Relaxed structures from a DFT study of Cu substituting for Al at the metastable form of the coincidence interface of Al-terminated θ-CuAl2(001) with Ta-terminated WC-type TaN(0001)

They can include metastable forms and reference structures, such as a clean host or a free molecule. Learned potentials proposed many of the starting structures, and made any amorphous part.

A periodic cell (Al62Cu31N45Ta60), relaxed in r2SCAN with the first 48 atoms held:
198
Lattice="6.0007 6.0007 0 -12.0015 6.0007 0 -0.606 -0.1212 23.9864" pbc="T T T"
Cu -1.66 2.664 0.039
Cu 0.031 4.351 0.043
Al -8.391 5.079 0.221
Al -3.814 6.517 0.208
Al -0.982 6.486 0.233
Al 1.763 6.913 0.218
Al -7.09 9.76 0.18
Al -3.794 3.675 0.252
Al -6.525 7.131 0.318
Al -4.448 9.22 0.32
Al 0.665 2.027 0.424
Al 2.387 4.179 0.419
Al 4.504 6.298 0.414
Al -0.2 8.895 1.339
N -9.244 5.205 20.308
N -4.458 6.418 20.344
N -7.236 7.208 20.335
N -5.248 9.198 20.336
N -0.849 2.811 20.407
N -3.647 3.6 20.357
N -6.449 4.395 20.377
N 1.171 4.793 20.398
N -1.64 5.608 20.356
N -12.043 5.995 20.354
N 3.167 6.791 20.399
N 0.359 7.603 20.383
N -10.034 8.004 20.353
N -2.434 8.411 20.378
N -8.046 10.007 20.364
Ta -4.007 1.992 21.831
Ta -2.058 4.021 21.84
Ta -4.83 4.807 21.794
Ta -7.667 5.622 21.779
Ta -0.032 5.969 21.827
Ta -10.415 6.375 21.762
Ta -2.847 6.792 21.793
Ta -8.406 8.381 21.798
Ta -3.663 9.628 21.781
Ta -6.42 10.367 21.802
Ta -1.217 1.165 21.878
Ta 0.796 3.179 21.876
Ta 2.786 5.175 21.927
Ta -5.641 7.603 21.858
Ta -0.816 8.777 21.917
Cu -6.507 4.689 23.848
Cu -2.725 8.471 23.845
Cu -11.469 5.581 23.948
Cu -9.609 7.434 23.943
Cu -5.735 10.86 1.944
Cu -2.791 1.984 1.955
Cu -5.258 5.296 2.036
Cu 0.698 5.492 1.968
Cu -2.573 7.982 2.048
Cu -8.203 8.447 1.961
Al -1.234 3.934 2.458
Al -9.642 6.336 2.527
Al -0.487 1.132 2.996
Al 1.552 3.197 3.042
Al -7.693 4.382 3.202
Al -4.49 3.187 3.319
Al -3.209 5.939 3.326
Al 2.641 6.072 3.299
Al -6.441 7.221 3.255
Al -0.461 7.223 3.35
Al -4.494 9.144 3.262
Al -7.52 10.234 3.418
Cu -2.383 2.252 4.291
Cu 0.53 5.164 4.33
Cu -8.524 8.103 4.332
Cu -5.38 11.245 4.313
Cu -5.49 5.22 4.381
Cu -2.488 8.2 4.42
Al -0.341 3.147 5.504
Al -6.45 3.199 5.465
Al 4.559 6.17 5.549
Al -4.526 7.25 5.542
Al 1.587 7.254 5.478
Al 2.57 4.218 5.589
Al -3.371 4.267 5.586
Al -7.563 6.111 5.63
Al -1.528 6.133 5.622
Al -10.512 7.227 5.569
Al -6.417 9.133 5.609
Al -3.411 10.22 5.639
Cu -2.363 2.193 6.675
Cu -5.51 5.17 6.752
Cu 0.547 5.193 6.763
Cu -8.477 8.171 6.753
Cu -5.456 11.208 6.76
Cu -2.44 8.192 6.888
Al -0.042 7.532 7.483
Al -3.558 6.089 7.836
Al -7.608 10.304 7.843
Al -4.562 9.065 7.881
Al -0.295 1.222 8.046
Al -4.222 3.344 7.978
Al -1.439 4.219 7.962
Al -7.503 4.277 8.021
Al -6.47 7.174 8.014
Al 1.543 3.283 8.093
Al -9.463 6.219 8.079
Al 2.465 6.241 8.07
Cu -2.345 2.192 9.024
Cu 0.077 5.793 9.115
Cu -5.483 10.955 9.14
Cu -5.374 5.144 9.202
Al -1.956 7.61 9.165
Cu -8.408 8.314 9.179
Al -3.687 3.55 10.738
Al -7.055 6.954 10.728
Al -7.859 10.173 10.724
Al -0.861 2.795 10.826
Al -6.798 4.189 10.82
Al 1.298 4.677 10.835
Al -9.404 5.198 10.793
Al -4.256 6.608 10.76
Al -10.21 7.904 10.756
Al -5.176 9.182 10.818
Al -1.595 5.505 10.884
Al 3.122 6.795 10.865
Al 0.296 7.546 10.883
Cu -0.17 0.232 10.981
Cu -2.621 8.549 11.124
Ta -4.058 1.995 13.103
Ta 0.752 3.199 13.1
Ta -2.06 3.987 13.099
Ta -4.862 4.807 13.069
Ta 2.763 5.195 13.1
Ta -7.663 5.606 13.08
Ta -10.442 6.41 13.121
Ta -5.645 7.608 13.077
Ta -8.44 8.407 13.057
Ta -6.434 10.402 13.108
Ta -1.256 1.204 13.162
Ta -0.04 5.979 13.167
Ta -2.835 6.783 13.151
Ta -0.839 8.788 13.161
Ta -3.655 9.62 13.171
N -7.254 7.214 14.549
N -0.856 2.813 14.592
N -3.667 3.61 14.572
N -6.453 4.412 14.571
N 1.16 4.794 14.592
N -9.254 5.218 14.59
N -1.648 5.601 14.6
N -12.057 6.012 14.581
N -4.457 6.405 14.568
N 3.139 6.803 14.594
N 0.348 7.596 14.604
N -10.044 8.018 14.563
N -2.453 8.402 14.595
N -5.256 9.209 14.583
N -8.048 10.003 14.561
Ta -1.249 1.203 16.032
Ta -4.048 2 16.027
Ta 0.755 3.202 16.025
Ta -2.049 4 16.025
Ta -4.847 4.801 16.008
Ta 2.755 5.2 16.027
Ta -7.644 5.606 16.004
Ta -0.043 5.997 16.037
Ta -10.447 6.408 16.011
Ta -2.847 6.799 16.025
Ta -5.648 7.602 16.003
Ta -8.445 8.405 15.998
Ta -0.845 8.801 16.031
Ta -3.646 9.604 16.023
Ta -6.448 10.405 16.012
N -0.847 2.805 17.486
N -3.648 3.601 17.475
N -6.446 4.402 17.468
N 1.157 4.801 17.489
N -9.245 5.208 17.457
N -1.645 5.601 17.481
N -12.052 6.007 17.469
N -4.45 6.403 17.465
N 3.153 6.802 17.488
N -7.246 7.207 17.454
N 0.355 7.603 17.487
N -10.048 8.011 17.464
N -2.442 8.403 17.477
N -5.25 9.204 17.461
N -8.05 10.007 17.467
Ta -1.242 1.202 18.947
Ta -4.042 1.997 18.939
Ta 0.758 3.2 18.945
Ta -2.041 3.999 18.934
Ta -4.843 4.799 18.918
Ta 2.76 5.2 18.948
Ta -7.639 5.599 18.902
Ta -0.037 6 18.94
Ta -10.444 6.404 18.902
Ta -2.84 6.801 18.922
Ta -5.642 7.601 18.91
Ta -8.441 8.403 18.91
Ta -0.839 8.8 18.944
Ta -3.639 9.6 18.907
Ta -6.444 10.402 18.914

A periodic cell (Al61Cu32N45Ta60), relaxed in r2SCAN with the first 48 atoms held:
198
Lattice="6.0007 6.0007 0 -12.0015 6.0007 0 -0.606 -0.1212 23.9864" pbc="T T T"
Cu -1.66 2.664 0.039
Cu 0.031 4.351 0.043
Al -8.391 5.079 0.221
Al -3.814 6.517 0.208
Al -0.982 6.486 0.233
Al 1.763 6.913 0.218
Al -7.09 9.76 0.18
Al -3.794 3.675 0.252
Al -6.525 7.131 0.318
Al -4.448 9.22 0.32
Al 0.665 2.027 0.424
Al 2.387 4.179 0.419
Al 4.504 6.298 0.414
Al -0.2 8.895 1.339
N -9.244 5.205 20.308
N -4.458 6.418 20.344
N -7.236 7.208 20.335
N -5.248 9.198 20.336
N -0.849 2.811 20.407
N -3.647 3.6 20.357
N -6.449 4.395 20.377
N 1.171 4.793 20.398
N -1.64 5.608 20.356
N -12.043 5.995 20.354
N 3.167 6.791 20.399
N 0.359 7.603 20.383
N -10.034 8.004 20.353
N -2.434 8.411 20.378
N -8.046 10.007 20.364
Ta -4.007 1.992 21.831
Ta -2.058 4.021 21.84
Ta -4.83 4.807 21.794
Ta -7.667 5.622 21.779
Ta -0.032 5.969 21.827
Ta -10.415 6.375 21.762
Ta -2.847 6.792 21.793
Ta -8.406 8.381 21.798
Ta -3.663 9.628 21.781
Ta -6.42 10.367 21.802
Ta -1.217 1.165 21.878
Ta 0.796 3.179 21.876
Ta 2.786 5.175 21.927
Ta -5.641 7.603 21.858
Ta -0.816 8.777 21.917
Cu -6.507 4.689 23.848
Cu -2.725 8.471 23.845
Cu -11.469 5.581 23.948
Cu -9.609 7.434 23.943
Cu -5.809 10.914 1.942
Cu -2.843 2.002 1.985
Cu 0.625 5.535 1.993
Cu -8.273 8.464 1.962
Cu -5.31 5.334 2.051
Cu -2.625 8.043 2.066
Al -1.333 3.978 2.446
Al -9.71 6.338 2.56
Al -0.598 1.192 3.029
Al 1.436 3.237 3.035
Al -7.742 4.375 3.221
Al -4.58 9.182 3.245
Al -3.245 5.958 3.341
Al -6.536 7.241 3.265
Al -7.703 10.341 3.334
Al -4.566 3.219 3.378
Al 2.451 6.181 3.438
Al -0.534 7.292 3.413
Cu -8.656 8.137 4.316
Cu -5.543 11.255 4.3
Cu -2.538 2.264 4.381
Cu -5.593 5.238 4.395
Cu 0.342 5.166 4.363
Cu -2.592 8.237 4.455
Al -10.67 7.235 5.515
Al -4.639 7.285 5.511
Al -6.64 9.168 5.496
Al -0.517 3.137 5.581
Al -6.587 3.204 5.603
Al 2.385 4.21 5.62
Al -7.69 6.121 5.597
Al 4.375 6.187 5.579
Al -3.559 10.27 5.611
Al -3.48 4.287 5.668
Al -1.676 6.226 5.707
Al 1.32 7.276 5.683
Cu -5.54 5.256 6.748
Cu -8.707 8.159 6.749
Cu -5.648 11.243 6.723
Cu -2.572 2.185 6.784
Cu 0.357 5.19 6.794
Cu -2.662 8.3 6.976
Al -5.063 8.924 7.616
Al -4.649 3.171 7.914
Al -7.758 10.233 7.903
Al -9.602 6.139 8.036
Al -3.475 6.237 8.009
Al -0.608 7.299 7.97
Al 1.238 3.165 8.124
Al -1.627 4.144 8.066
Al -7.336 4.194 8.058
Al 2.31 6.138 8.095
Al -6.813 7.043 8.054
Al -0.643 1.094 8.308
Cu -2.781 2.186 9.147
Cu -5.349 5.218 9.123
Cu -3.397 9.708 9.073
Cu -5.638 10.871 9.071
Cu 0.16 5.354 9.226
Cu -8.651 8.284 9.188
Al -0.891 2.924 10.731
Al 0.512 7.452 10.664
Cu -7.703 10.062 10.75
Al -3.739 3.712 10.774
Al 1.72 4.412 10.756
Al -1.682 5.627 10.796
Al -4.415 6.52 10.844
Al 3.409 6.542 10.837
Al -7.172 7.116 10.776
Al -10.355 7.79 10.8
Al -2.387 8.359 10.845
Al -5.252 9.215 10.823
Al -6.648 4.369 10.863
Al -9.386 5.296 10.87
Cu -0.119 0.102 11.005
Ta -4.016 1.984 13.072
Ta 0.768 3.199 13.092
Ta -2.03 4.007 13.079
Ta -4.835 4.796 13.112
Ta 2.793 5.194 13.109
Ta -7.644 5.604 13.088
Ta -0.002 5.979 13.083
Ta -10.427 6.396 13.148
Ta -2.819 6.794 13.108
Ta -5.633 7.604 13.086
Ta -8.441 8.414 13.057
Ta -0.807 8.779 13.081
Ta -3.623 9.594 13.137
Ta -6.423 10.404 13.116
Ta -1.22 1.225 13.15
N -0.841 2.822 14.589
N -3.642 3.603 14.56
N -6.44 4.398 14.561
N 1.172 4.801 14.572
N -9.237 5.202 14.585
N -1.623 5.608 14.562
N -12.047 6.01 14.586
N -4.437 6.408 14.57
N 3.168 6.809 14.579
N -7.245 7.216 14.553
N 0.376 7.589 14.558
N -10.036 8.02 14.569
N -2.423 8.397 14.567
N -5.236 9.209 14.574
N -8.032 10.001 14.565
Ta -1.236 1.206 16.027
Ta -4.033 2 16.009
Ta 0.767 3.206 16.019
Ta -2.033 4.003 16.011
Ta -4.833 4.798 16.006
Ta 2.768 5.202 16.019
Ta -7.632 5.6 16.002
Ta -0.028 6 16.009
Ta -10.436 6.405 16.016
Ta -2.83 6.798 16.009
Ta -5.634 7.601 16.002
Ta -8.434 8.403 15.999
Ta -0.828 8.797 16.008
Ta -3.63 9.598 16.01
Ta -6.434 10.403 16.012
N -0.838 2.807 17.481
N -3.637 3.6 17.467
N -6.437 4.397 17.461
N 1.165 4.804 17.48
N -9.236 5.202 17.453
N -1.633 5.603 17.468
N -12.044 6.007 17.469
N -4.438 6.403 17.459
N 3.162 6.804 17.482
N -7.237 7.204 17.452
N 0.365 7.603 17.471
N -10.04 8.011 17.463
N -2.43 8.401 17.464
N -5.238 9.201 17.457
N -8.042 10.007 17.465
Ta -1.238 1.203 18.944
Ta -4.037 1.997 18.932
Ta 0.762 3.202 18.941
Ta -2.036 4 18.928
Ta -4.838 4.798 18.915
Ta 2.764 5.201 18.944
Ta -7.634 5.597 18.901
Ta -0.033 6.001 18.931
Ta -10.439 6.403 18.902
Ta -2.834 6.801 18.915
Ta -5.637 7.6 18.909
Ta -8.437 8.403 18.909
Ta -0.834 8.799 18.936
Ta -3.633 9.598 18.903
Ta -6.439 10.401 18.913

A periodic cell (Al61Cu32N45Ta60), relaxed in r2SCAN with the first 48 atoms held:
198
Lattice="6.0007 6.0007 0 -12.0015 6.0007 0 -0.606 -0.1212 23.9864" pbc="T T T"
Cu -1.66 2.664 0.039
Cu 0.031 4.351 0.043
Al -8.391 5.079 0.221
Al -3.814 6.517 0.208
Al -0.982 6.486 0.233
Al 1.763 6.913 0.218
Al -7.09 9.76 0.18
Al -3.794 3.675 0.252
Al -6.525 7.131 0.318
Al -4.448 9.22 0.32
Al 0.665 2.027 0.424
Al 2.387 4.179 0.419
Al 4.504 6.298 0.414
Al -0.2 8.895 1.339
N -9.244 5.205 20.308
N -4.458 6.418 20.344
N -7.236 7.208 20.335
N -5.248 9.198 20.336
N -0.849 2.811 20.407
N -3.647 3.6 20.357
N -6.449 4.395 20.377
N 1.171 4.793 20.398
N -1.64 5.608 20.356
N -12.043 5.995 20.354
N 3.167 6.791 20.399
N 0.359 7.603 20.383
N -10.034 8.004 20.353
N -2.434 8.411 20.378
N -8.046 10.007 20.364
Ta -4.007 1.992 21.831
Ta -2.058 4.021 21.84
Ta -4.83 4.807 21.794
Ta -7.667 5.622 21.779
Ta -0.032 5.969 21.827
Ta -10.415 6.375 21.762
Ta -2.847 6.792 21.793
Ta -8.406 8.381 21.798
Ta -3.663 9.628 21.781
Ta -6.42 10.367 21.802
Ta -1.217 1.165 21.878
Ta 0.796 3.179 21.876
Ta 2.786 5.175 21.927
Ta -5.641 7.603 21.858
Ta -0.816 8.777 21.917
Cu -6.507 4.689 23.848
Cu -2.725 8.471 23.845
Cu -11.469 5.581 23.948
Cu -9.609 7.434 23.943
Cu -5.798 10.907 1.94
Cu -2.835 2.008 1.97
Cu 0.637 5.532 1.987
Cu -8.258 8.465 1.96
Cu -5.31 5.334 2.052
Cu -2.617 8.045 2.063
Al -1.315 3.977 2.461
Al -9.698 6.343 2.538
Al -0.574 1.185 3.014
Al 1.461 3.236 3.032
Al -7.721 4.389 3.217
Al -4.559 9.19 3.247
Al -3.24 5.973 3.33
Al -6.513 7.25 3.267
Al -7.674 10.332 3.345
Al -4.553 3.22 3.368
Al 2.486 6.183 3.409
Al -0.517 7.293 3.402
Cu -2.498 2.28 4.343
Cu -8.632 8.134 4.319
Cu -5.511 11.266 4.301
Cu -5.562 5.247 4.399
Cu 0.389 5.19 4.352
Cu -2.566 8.253 4.447
Al -0.463 3.161 5.533
Al -10.638 7.241 5.545
Al -4.6 7.292 5.519
Al -6.596 9.165 5.495
Al -6.549 3.209 5.589
Al 2.428 4.22 5.595
Al -3.443 4.306 5.638
Al -7.655 6.127 5.604
Al 4.421 6.201 5.562
Al -3.529 10.283 5.606
Al -1.645 6.251 5.7
Al 1.379 7.306 5.662
Cu -2.497 2.218 6.73
Cu -5.495 5.257 6.75
Cu -5.609 11.244 6.74
Cu 0.417 5.219 6.761
Cu -8.659 8.168 6.755
Cu -2.623 8.32 6.966
Al -5.01 8.95 7.626
Al -7.745 10.273 7.817
Al -4.539 3.204 7.927
Al -0.536 7.368 7.917
Al -7.308 4.21 8.028
Al -1.619 4.271 7.952
Al -6.744 7.05 8.041
Al -9.567 6.148 8.054
Al 2.358 6.223 8.101
Al -3.475 6.305 8.057
Al -0.499 1.138 8.242
Al 1.338 3.264 8.152
Cu -2.56 2.274 9.061
Cu -5.342 5.195 9.141
Cu -3.34 9.717 9.107
Cu -5.633 10.855 9.117
Cu 0.146 5.431 9.151
Cu -8.558 8.293 9.196
Al -0.865 3.065 10.739
Al 0.342 7.454 10.73
Al -7.793 10.14 10.709
Al -3.685 3.658 10.757
Al -6.703 4.314 10.844
Cu -1.699 5.655 10.839
Al -7.094 7.046 10.763
Al -10.322 7.89 10.794
Al -2.361 8.236 10.832
Al -5.135 9.142 10.823
Al 1.463 4.619 10.854
Al -9.402 5.343 10.869
Al -4.328 6.439 10.856
Al 3.231 6.787 10.867
Cu -0.182 0.218 10.976
Ta -1.233 1.224 13.147
Ta -4.053 1.982 13.083
Ta 0.768 3.198 13.106
Ta -2.045 3.998 13.104
Ta -4.847 4.78 13.108
Ta 2.8 5.198 13.1
Ta -7.641 5.602 13.087
Ta -0.027 5.969 13.109
Ta -10.43 6.408 13.138
Ta -2.82 6.774 13.121
Ta -5.628 7.596 13.079
Ta -8.429 8.41 13.062
Ta -0.826 8.774 13.101
Ta -3.609 9.592 13.133
Ta -6.404 10.402 13.107
N -0.843 2.816 14.591
N -3.652 3.598 14.569
N -6.447 4.398 14.57
N 1.171 4.8 14.576
N -9.24 5.205 14.579
N -1.632 5.598 14.577
N -12.046 6.011 14.579
N -4.444 6.399 14.568
N 3.159 6.806 14.582
N -7.243 7.215 14.552
N 0.357 7.584 14.574
N -10.03 8.017 14.571
N -2.429 8.392 14.577
N -5.229 9.207 14.567
N -8.029 10.001 14.56
Ta -1.238 1.203 16.027
Ta -4.038 1.995 16.016
Ta 0.766 3.203 16.022
Ta -2.038 3.998 16.018
Ta -4.839 4.795 16.009
Ta 2.767 5.2 16.021
Ta -7.635 5.6 16.002
Ta -0.032 5.995 16.019
Ta -10.436 6.405 16.012
Ta -2.835 6.794 16.015
Ta -5.635 7.6 16
Ta -8.432 8.403 16
Ta -0.834 8.794 16.016
Ta -3.632 9.598 16.009
Ta -6.434 10.402 16.008
N -0.839 2.804 17.483
N -3.641 3.597 17.471
N -6.44 4.397 17.464
N 1.164 4.801 17.483
N -9.238 5.202 17.453
N -1.637 5.599 17.473
N -12.044 6.006 17.466
N -4.441 6.401 17.461
N 3.16 6.802 17.483
N -7.238 7.204 17.452
N 0.362 7.6 17.477
N -10.04 8.01 17.463
N -2.434 8.399 17.468
N -5.24 9.201 17.456
N -8.041 10.006 17.465
Ta -1.238 1.201 18.945
Ta -4.038 1.995 18.934
Ta 0.762 3.201 18.942
Ta -2.037 3.998 18.93
Ta -4.839 4.797 18.916
Ta 2.763 5.2 18.945
Ta -7.635 5.597 18.901
Ta -0.034 5.999 18.935
Ta -10.44 6.403 18.901
Ta -2.836 6.8 18.917
Ta -5.638 7.6 18.909
Ta -8.437 8.402 18.909
Ta -0.836 8.798 18.939
Ta -3.635 9.598 18.903
Ta -6.439 10.401 18.912

A periodic cell (Al61Cu32N45Ta60), relaxed in r2SCAN with the first 48 atoms held:
198
Lattice="6.0007 6.0007 0 -12.0015 6.0007 0 -0.606 -0.1212 23.9864" pbc="T T T"
Cu -1.66 2.664 0.039
Cu 0.031 4.351 0.043
Al -8.391 5.079 0.221
Al -3.814 6.517 0.208
Al -0.982 6.486 0.233
Al 1.763 6.913 0.218
Al -7.09 9.76 0.18
Al -3.794 3.675 0.252
Al -6.525 7.131 0.318
Al -4.448 9.22 0.32
Al 0.665 2.027 0.424
Al 2.387 4.179 0.419
Al 4.504 6.298 0.414
Al -0.2 8.895 1.339
N -9.244 5.205 20.308
N -4.458 6.418 20.344
N -7.236 7.208 20.335
N -5.248 9.198 20.336
N -0.849 2.811 20.407
N -3.647 3.6 20.357
N -6.449 4.395 20.377
N 1.171 4.793 20.398
N -1.64 5.608 20.356
N -12.043 5.995 20.354
N 3.167 6.791 20.399
N 0.359 7.603 20.383
N -10.034 8.004 20.353
N -2.434 8.411 20.378
N -8.046 10.007 20.364
Ta -4.007 1.992 21.831
Ta -2.058 4.021 21.84
Ta -4.83 4.807 21.794
Ta -7.667 5.622 21.779
Ta -0.032 5.969 21.827
Ta -10.415 6.375 21.762
Ta -2.847 6.792 21.793
Ta -8.406 8.381 21.798
Ta -3.663 9.628 21.781
Ta -6.42 10.367 21.802
Ta -1.217 1.165 21.878
Ta 0.796 3.179 21.876
Ta 2.786 5.175 21.927
Ta -5.641 7.603 21.858
Ta -0.816 8.777 21.917
Cu -6.507 4.689 23.848
Cu -2.725 8.471 23.845
Cu -11.469 5.581 23.948
Cu -9.609 7.434 23.943
Cu -5.832 10.945 1.946
Cu -2.858 2.026 1.986
Cu -5.34 5.365 2.048
Cu 0.609 5.557 1.991
Cu -8.3 8.494 1.956
Cu -2.652 8.073 2.06
Al -1.356 4.008 2.442
Al -9.736 6.368 2.537
Al -0.623 1.227 3.035
Al 1.405 3.27 3.028
Al -7.764 4.404 3.195
Al -4.604 9.223 3.242
Al 4.267 4.373 3.331
Al -3.261 5.983 3.327
Al -6.567 7.281 3.255
Al -4.587 3.25 3.375
Al 2.427 6.22 3.443
Al -0.557 7.324 3.413
Cu -8.696 8.172 4.305
Cu -5.583 11.289 4.311
Cu -2.563 2.31 4.388
Cu 0.316 5.21 4.36
Cu -5.622 5.278 4.381
Cu -2.615 8.282 4.438
Al -10.717 7.277 5.513
Al -4.663 7.335 5.481
Al -6.678 9.197 5.488
Al -0.545 3.194 5.583
Al -6.616 3.254 5.588
Al 2.349 4.255 5.605
Al -7.74 6.163 5.563
Al 4.347 6.249 5.588
Al -3.596 10.318 5.599
Al -3.518 4.335 5.664
Al -1.714 6.275 5.708
Al 1.312 7.35 5.68
Cu -5.58 5.319 6.718
Cu -8.768 8.198 6.742
Cu -2.597 2.26 6.803
Cu 0.335 5.257 6.779
Cu -5.686 11.298 6.751
Cu -2.691 8.355 6.951
Al -5.07 8.979 7.591
Al -7.813 10.275 7.815
Al -0.576 7.455 7.885
Al -4.636 3.343 8.006
Al -7.397 4.283 8.015
Al -3.528 6.312 8.005
Al -6.862 7.137 7.963
Al -1.659 4.248 8.056
Al -9.669 6.191 8.075
Al 2.317 6.228 8.074
Al 1.222 3.273 8.174
Al -0.668 1.139 8.335
Cu -5.487 5.406 9.082
Cu -3.415 9.732 9.074
Cu -5.715 10.833 9.107
Cu -2.786 2.293 9.166
Cu 0.114 5.551 9.167
Cu -8.639 8.321 9.188
Al 0.518 7.619 10.638
Al -7.099 7.044 10.725
Al -7.807 10.09 10.722
Al -0.934 2.815 10.795
Cu -3.86 3.738 10.829
Al 1.42 4.573 10.827
Al -1.736 5.506 10.769
Al -10.334 7.862 10.808
Al -2.371 8.347 10.833
Al -5.138 9.166 10.839
Al -6.546 4.33 10.856
Al -9.357 5.32 10.87
Al -4.363 6.423 10.855
Al 3.278 6.685 10.872
Cu -0.169 0.165 10.997
Ta -4.019 1.981 13.088
Ta 0.765 3.189 13.102
Ta -2.025 3.989 13.095
Ta -4.817 4.785 13.124
Ta 2.792 5.181 13.1
Ta -7.628 5.595 13.079
Ta -0.007 5.987 13.08
Ta -10.424 6.393 13.142
Ta -2.803 6.788 13.103
Ta -5.621 7.593 13.078
Ta -8.426 8.395 13.065
Ta -0.804 8.775 13.086
Ta -3.606 9.592 13.143
Ta -6.407 10.388 13.119
Ta -1.227 1.199 13.166
N -0.838 2.808 14.591
N -3.638 3.596 14.567
N -6.433 4.394 14.564
N 1.172 4.799 14.57
N -9.231 5.2 14.581
N -1.62 5.599 14.563
N -12.039 5.998 14.589
N -4.428 6.404 14.568
N 3.163 6.797 14.586
N -7.236 7.208 14.551
N 0.378 7.588 14.565
N -10.03 8.011 14.57
N -2.417 8.392 14.572
N -5.226 9.202 14.572
N -8.029 9.993 14.565
Ta -1.233 1.198 16.032
Ta -4.03 1.994 16.015
Ta 0.77 3.2 16.021
Ta -2.03 3.998 16.015
Ta -4.829 4.795 16.009
Ta 2.769 5.196 16.022
Ta -7.628 5.596 16.001
Ta -0.026 5.994 16.011
Ta -10.431 6.4 16.015
Ta -2.825 6.795 16.01
Ta -5.628 7.597 16.001
Ta -8.43 8.398 16.001
Ta -0.825 8.794 16.011
Ta -3.625 9.595 16.011
Ta -6.431 10.396 16.013
N -0.836 2.803 17.483
N -3.634 3.597 17.47
N -6.434 4.395 17.462
N 1.166 4.8 17.481
N -9.232 5.2 17.453
N -1.631 5.599 17.469
N -12.041 6.002 17.469
N -4.435 6.401 17.459
N 3.163 6.799 17.484
N -7.234 7.201 17.451
N 0.367 7.599 17.473
N -10.037 8.007 17.464
N -2.427 8.398 17.465
N -5.235 9.198 17.457
N -8.04 10.003 17.466
Ta -1.237 1.2 18.946
Ta -4.036 1.995 18.934
Ta 0.763 3.2 18.942
Ta -2.035 3.998 18.93
Ta -4.836 4.796 18.916
Ta 2.765 5.199 18.945
Ta -7.633 5.596 18.901
Ta -0.032 5.999 18.933
Ta -10.438 6.401 18.902
Ta -2.833 6.799 18.916
Ta -5.635 7.598 18.909
Ta -8.436 8.401 18.91
Ta -0.833 8.797 18.938
Ta -3.632 9.597 18.904
Ta -6.438 10.399 18.913
